Relaxed structures: R-3m Sb(0001) on Pm-3m Ti3InN(111)

7 cells of Sb(0001) on 4 of Ti3InN(111), with [5-4-10] along [10-1]; the film is strained by +3.2% and +3.2% in the plane and −4.3% along its normal. The learned potential PET-MAD placed the film on the substrate, for up to three pairs of terminations. DFT then relaxed up to 6 Å on each side of the interface, with the rest of the substrate held and the rest of the film rigid, and the same atoms of each slab alone.

The interface (In20N20Sb56Ti60), relaxed in r2SCAN+rVV10:
156
Lattice="11.8187 0 0 -5.9093 10.2353 0 0 0 38.4" pbc="T T F"
N 0.002 0.005 6.543
N 5.912 0.005 6.543
N -2.952 5.123 6.543
N 2.957 5.123 6.543
Ti 1.501 0.871 7.324
Ti 4.408 0.872 7.321
Ti 7.41 0.871 7.324
Ti 10.317 0.872 7.321
Ti 2.956 3.39 7.319
Ti 8.865 3.39 7.319
Ti -1.454 5.989 7.324
Ti 1.453 5.99 7.321
Ti 4.456 5.989 7.324
Ti 7.362 5.99 7.321
Ti 0.001 8.507 7.319
Ti 5.91 8.507 7.319
In 0.003 3.419 7.428
In 5.912 3.419 7.428
In -2.952 8.537 7.428
In 2.957 8.537 7.428
N 2.956 1.711 8.604
N 8.866 1.711 8.604
N 0.001 6.829 8.604
N 5.911 6.829 8.604
Ti 2.959 0.003 9.82
Ti 8.869 0.003 9.82
Ti -1.474 2.563 9.814
Ti 1.478 2.565 9.824
Ti 4.436 2.563 9.814
Ti 7.387 2.565 9.824
Ti 0.005 5.12 9.82
Ti 5.914 5.12 9.82
Ti -4.428 7.681 9.814
Ti -1.477 7.682 9.824
Ti 1.481 7.681 9.814
Ti 4.432 7.682 9.824
In 0.004 0.008 9.859
In 5.913 0.008 9.859
In -2.951 5.125 9.859
In 2.959 5.125 9.859
N 0 3.414 11.016
N 5.909 3.414 11.016
N -2.955 8.531 11.016
N 2.955 8.531 11.016
Ti 0 1.706 12.224
In 2.955 1.706 12.224
Ti 5.909 1.706 12.224
In 8.864 1.706 12.224
Ti -1.477 4.265 12.224
Ti 1.477 4.265 12.224
Ti 4.432 4.265 12.224
Ti 7.387 4.265 12.224
Ti -2.955 6.824 12.224
In 0 6.824 12.224
Ti 2.955 6.824 12.224
In 5.909 6.824 12.224
Ti -4.432 9.382 12.224
Ti -1.477 9.382 12.224
Ti 1.477 9.382 12.224
Ti 4.432 9.382 12.224
N 5.897 0.008 13.428
N 2.962 5.122 13.429
N 8.861 5.102 13.427
N 11.814 -0.001 13.456
Ti 10.306 0.848 14.604
Ti 1.484 0.871 14.605
Ti 4.423 0.885 14.615
Ti 7.36 0.858 14.624
Ti 2.964 3.426 14.62
Ti 8.825 3.386 14.613
Ti 7.389 5.947 14.618
Ti -1.476 5.968 14.568
Ti 1.464 5.974 14.571
Ti 4.459 5.954 14.616
Ti -0.006 8.521 14.569
Ti 5.918 8.505 14.605
In -0.01 3.398 14.693
In -2.967 8.533 14.69
In 2.959 8.53 14.694
In 5.902 3.41 14.781
N -0.01 6.822 15.803
N 2.965 1.746 15.852
N 8.811 1.695 15.858
N 5.932 6.783 15.854
Ti 2.88 0.047 17.04
Ti 10.309 2.477 17.049
In -2.87 5.133 16.968
Ti 0.006 5.137 17.036
In 2.879 5.185 16.975
Ti -1.477 7.639 17.033
Ti 1.44 7.671 17.039
Ti 4.499 7.694 17.047
In -0.043 10.133 16.971
Ti 8.838 0.035 17.117
Ti 1.507 2.538 17.108
Ti 7.341 7.65 17.112
In 5.897 10.232 17.145
Ti 7.389 2.499 17.248
Ti 5.938 5.16 17.249
Ti 4.364 2.568 17.25
Sb -0.093 3.376 19.233
Sb 3.019 8.455 19.239
Sb -2.942 8.621 19.234
Sb -0.021 6.811 19.377
Sb 5.88 1.373 19.494
Sb 2.753 1.558 19.478
Sb 9.065 1.611 19.482
Sb 4.159 4.433 19.5
Sb 7.66 4.404 19.493
Sb 5.883 7.054 19.486
Sb -1.71 4.953 21.13
Sb 2.452 6.265 21.129
Sb -0.769 9.201 21.128
Sb 5.903 3.403 21.625
Sb 4.266 1.381 23.176
Sb 8.483 2.994 23.175
Sb 0.846 4.409 23.188
Sb 4.974 5.841 23.169
Sb -2.505 7.288 23.192
Sb 1.669 8.756 23.19
Sb 5.91 10.229 23.215
Sb 6.757 0.966 24.679
Sb -0.841 2.428 24.679
Sb 3.38 3.89 24.679
Sb 7.601 5.352 24.679
Sb 0.004 6.814 24.679
Sb 4.225 8.277 24.679
Sb -3.373 9.739 24.679
Sb 9.287 0.478 26.834
Sb 1.689 1.94 26.834
Sb 5.91 3.402 26.834
Sb -1.688 4.864 26.834
Sb 2.533 6.326 26.834
Sb 6.754 7.788 26.834
Sb -0.844 9.251 26.834
Sb 4.221 1.453 28.266
Sb 8.442 2.915 28.266
Sb 0.845 4.377 28.266
Sb 5.065 5.839 28.266
Sb -2.532 7.301 28.266
Sb 1.689 8.764 28.266
Sb 5.91 10.226 28.266
Sb 6.754 0.966 30.53
Sb -0.843 2.428 30.53
Sb 3.378 3.89 30.53
Sb 7.599 5.353 30.53
Sb 0.001 6.815 30.53
Sb 4.222 8.277 30.53
Sb -3.376 9.739 30.53
Sb 9.287 0.476 31.971
Sb 1.689 1.938 31.971
Sb 5.91 3.4 31.971
Sb -1.688 4.863 31.971
Sb 2.533 6.325 31.971
Sb 6.754 7.787 31.971
Sb -0.844 9.249 31.971

The strained slab of R-3m Sb(0001) alone (Sb56), relaxed in r2SCAN+rVV10:
56
Lattice="11.8187 0 0 -5.9093 10.2353 0 0 0 25.6" pbc="T T F"
Sb 6.741 0.968 6.561
Sb -0.857 2.429 6.562
Sb 3.365 3.892 6.562
Sb 7.585 5.354 6.562
Sb -0.012 6.817 6.562
Sb 4.209 8.278 6.562
Sb -3.389 9.741 6.562
Sb 9.273 0.478 8.035
Sb 1.676 1.94 8.035
Sb 5.897 3.402 8.035
Sb -1.701 4.865 8.035
Sb 2.52 6.327 8.035
Sb 6.741 7.789 8.035
Sb -0.856 9.252 8.035
Sb 11.812 0 10.274
Sb 4.214 1.462 10.274
Sb 8.435 2.924 10.274
Sb 0.837 4.386 10.274
Sb 5.059 5.848 10.274
Sb -2.539 7.311 10.274
Sb 1.682 8.773 10.274
Sb 6.746 0.968 11.72
Sb -0.852 2.43 11.72
Sb 3.369 3.893 11.72
Sb 7.59 5.355 11.72
Sb -0.008 6.817 11.72
Sb 4.213 8.279 11.72
Sb -3.385 9.741 11.72
Sb 9.275 0.48 13.875
Sb 1.677 1.942 13.875
Sb 5.898 3.404 13.875
Sb -1.699 4.867 13.875
Sb 2.522 6.329 13.875
Sb 6.743 7.791 13.875
Sb -0.855 9.253 13.875
Sb 4.21 1.455 15.306
Sb 8.431 2.917 15.306
Sb 0.833 4.379 15.306
Sb 5.054 5.841 15.306
Sb -2.544 7.304 15.306
Sb 1.677 8.766 15.306
Sb 5.898 10.228 15.306
Sb 6.743 0.968 17.571
Sb -0.855 2.43 17.571
Sb 3.366 3.893 17.571
Sb 7.587 5.355 17.571
Sb -0.011 6.817 17.571
Sb 4.21 8.279 17.571
Sb -3.387 9.741 17.571
Sb 9.275 0.478 19.012
Sb 1.677 1.941 19.012
Sb 5.898 3.403 19.012
Sb -1.699 4.865 19.012
Sb 2.522 6.327 19.012
Sb 6.743 7.789 19.012
Sb -0.855 9.251 19.012

The interface (In20N20Sb56Ti60), relaxed in r2SCAN+rVV10:
156
Lattice="11.8187 0 0 -5.9093 10.2353 0 0 0 38.4" pbc="T T F"
In 2.972 1.718 6.708
In 8.881 1.718 6.708
In 0.017 6.835 6.708
In 5.926 6.835 6.708
Ti 0.015 1.66 7.13
Ti 5.924 1.66 7.13
Ti -1.512 4.305 7.139
Ti 1.537 4.296 7.122
Ti 4.398 4.305 7.139
Ti 7.447 4.296 7.122
Ti -2.94 6.777 7.13
Ti 2.97 6.777 7.13
Ti -4.466 9.422 7.139
Ti -1.418 9.413 7.122
Ti 1.443 9.422 7.139
Ti 4.492 9.413 7.122
N -0.004 0.007 8.341
N 5.905 0.007 8.341
N -2.959 5.125 8.341
N 2.951 5.125 8.341
Ti 1.508 0.877 9.432
Ti 4.402 0.878 9.44
Ti 7.417 0.877 9.432
Ti 10.311 0.878 9.44
Ti 2.96 3.38 9.436
Ti 8.869 3.38 9.436
Ti -1.447 5.994 9.432
Ti 1.447 5.996 9.44
Ti 4.462 5.994 9.432
Ti 7.357 5.996 9.44
Ti 0.005 8.498 9.436
Ti 5.914 8.498 9.436
In 0.006 3.42 9.496
In 5.916 3.42 9.496
In -2.948 8.538 9.496
In 2.961 8.538 9.496
N 2.954 1.708 10.681
N 8.864 1.708 10.681
N 0 6.825 10.681
N 5.909 6.825 10.681
In 0 0 11.854
Ti 2.955 0 11.854
In 5.909 0 11.854
Ti 8.864 0 11.854
Ti -1.477 2.559 11.854
Ti 1.477 2.559 11.854
Ti 4.432 2.559 11.854
Ti 7.387 2.559 11.854
In -2.955 5.118 11.854
Ti 0 5.118 11.854
In 2.955 5.118 11.854
Ti 5.909 5.118 11.854
Ti -4.432 7.676 11.854
Ti -1.477 7.676 11.854
Ti 1.477 7.676 11.854
Ti 4.432 7.676 11.854
N 0.001 3.395 13.071
N 5.903 3.411 13.071
N -2.976 8.537 13.069
N 2.962 8.541 13.072
Ti 1.492 4.267 14.234
Ti -2.971 6.809 14.229
Ti 1.457 9.398 14.234
Ti 0.041 1.7 14.314
In 2.948 1.687 14.279
Ti 5.871 1.699 14.27
In 8.873 1.712 14.279
Ti 7.405 4.242 14.263
Ti -1.456 4.254 14.28
Ti 4.436 4.299 14.271
In -0.005 6.824 14.315
Ti 2.938 6.848 14.278
In 5.884 6.833 14.281
Ti -4.472 9.337 14.314
Ti -1.507 9.363 14.28
Ti 4.401 9.424 14.318
N 2.915 5.12 15.486
N -2.942 5.154 15.479
N 0.004 10.201 15.483
N 11.809 0.001 15.562
Ti 4.493 0.802 16.735
Ti 7.373 0.849 16.695
In 0.042 3.447 16.696
Ti 2.946 3.412 16.694
In 5.899 3.413 16.704
Ti 8.867 3.496 16.72
Ti 4.337 5.936 16.747
Ti 7.371 5.966 16.69
In -2.953 8.467 16.698
In 2.882 8.55 16.701
Ti 1.497 5.948 16.777
Ti -1.518 5.957 16.774
Ti -0.009 8.563 16.779
Ti 1.469 0.723 16.855
Ti 10.444 0.918 16.857
Ti 5.788 8.593 16.855
N 8.847 1.747 17.443
N 2.984 1.685 17.452
N 5.87 6.803 17.457
N -0.007 6.826 17.765
Sb 8.516 5.22 19.048
Sb 6.177 0.318 19.096
Sb 3.031 4.69 19.093
Sb -3.731 9.753 19.545
Sb -0.769 2.195 19.55
Sb 4.272 8.497 19.561
Sb -0.106 6.795 19.867
Sb 4.054 1.367 20.776
Sb 8.528 2.881 20.768
Sb 5.009 5.992 20.776
Sb 0.804 4.248 20.982
Sb -2.762 7.39 21.001
Sb 1.719 8.804 21.001
Sb 5.826 10.23 21.263
Sb -1.822 4.804 22.94
Sb 2.522 6.33 22.933
Sb -0.975 9.328 22.928
Sb 5.809 3.405 23.041
Sb 9.186 0.509 23.085
Sb 1.622 1.933 23.092
Sb 6.628 7.772 23.095
Sb 6.66 0.976 24.508
Sb -0.938 2.438 24.508
Sb 3.283 3.9 24.508
Sb 7.504 5.362 24.508
Sb -0.093 6.825 24.508
Sb 4.128 8.287 24.508
Sb -3.47 9.749 24.508
Sb 4.127 1.46 26.662
Sb 8.348 2.923 26.662
Sb 0.75 4.385 26.662
Sb 4.971 5.847 26.662
Sb -2.627 7.309 26.662
Sb 1.594 8.771 26.662
Sb 5.815 10.233 26.662
Sb 9.191 0.485 28.094
Sb 1.594 1.948 28.094
Sb 5.815 3.41 28.094
Sb -1.783 4.872 28.094
Sb 2.438 6.334 28.094
Sb 6.659 7.796 28.094
Sb -0.939 9.258 28.094
Sb 6.659 0.974 30.358
Sb -0.939 2.436 30.358
Sb 3.282 3.898 30.358
Sb 7.503 5.36 30.358
Sb -0.095 6.822 30.358
Sb 4.126 8.284 30.358
Sb -3.472 9.747 30.358
Sb 4.128 1.459 31.8
Sb 8.349 2.922 31.8
Sb 0.751 4.384 31.8
Sb 4.972 5.846 31.8
Sb -2.626 7.308 31.8
Sb 1.596 8.77 31.8
Sb 5.816 10.232 31.8
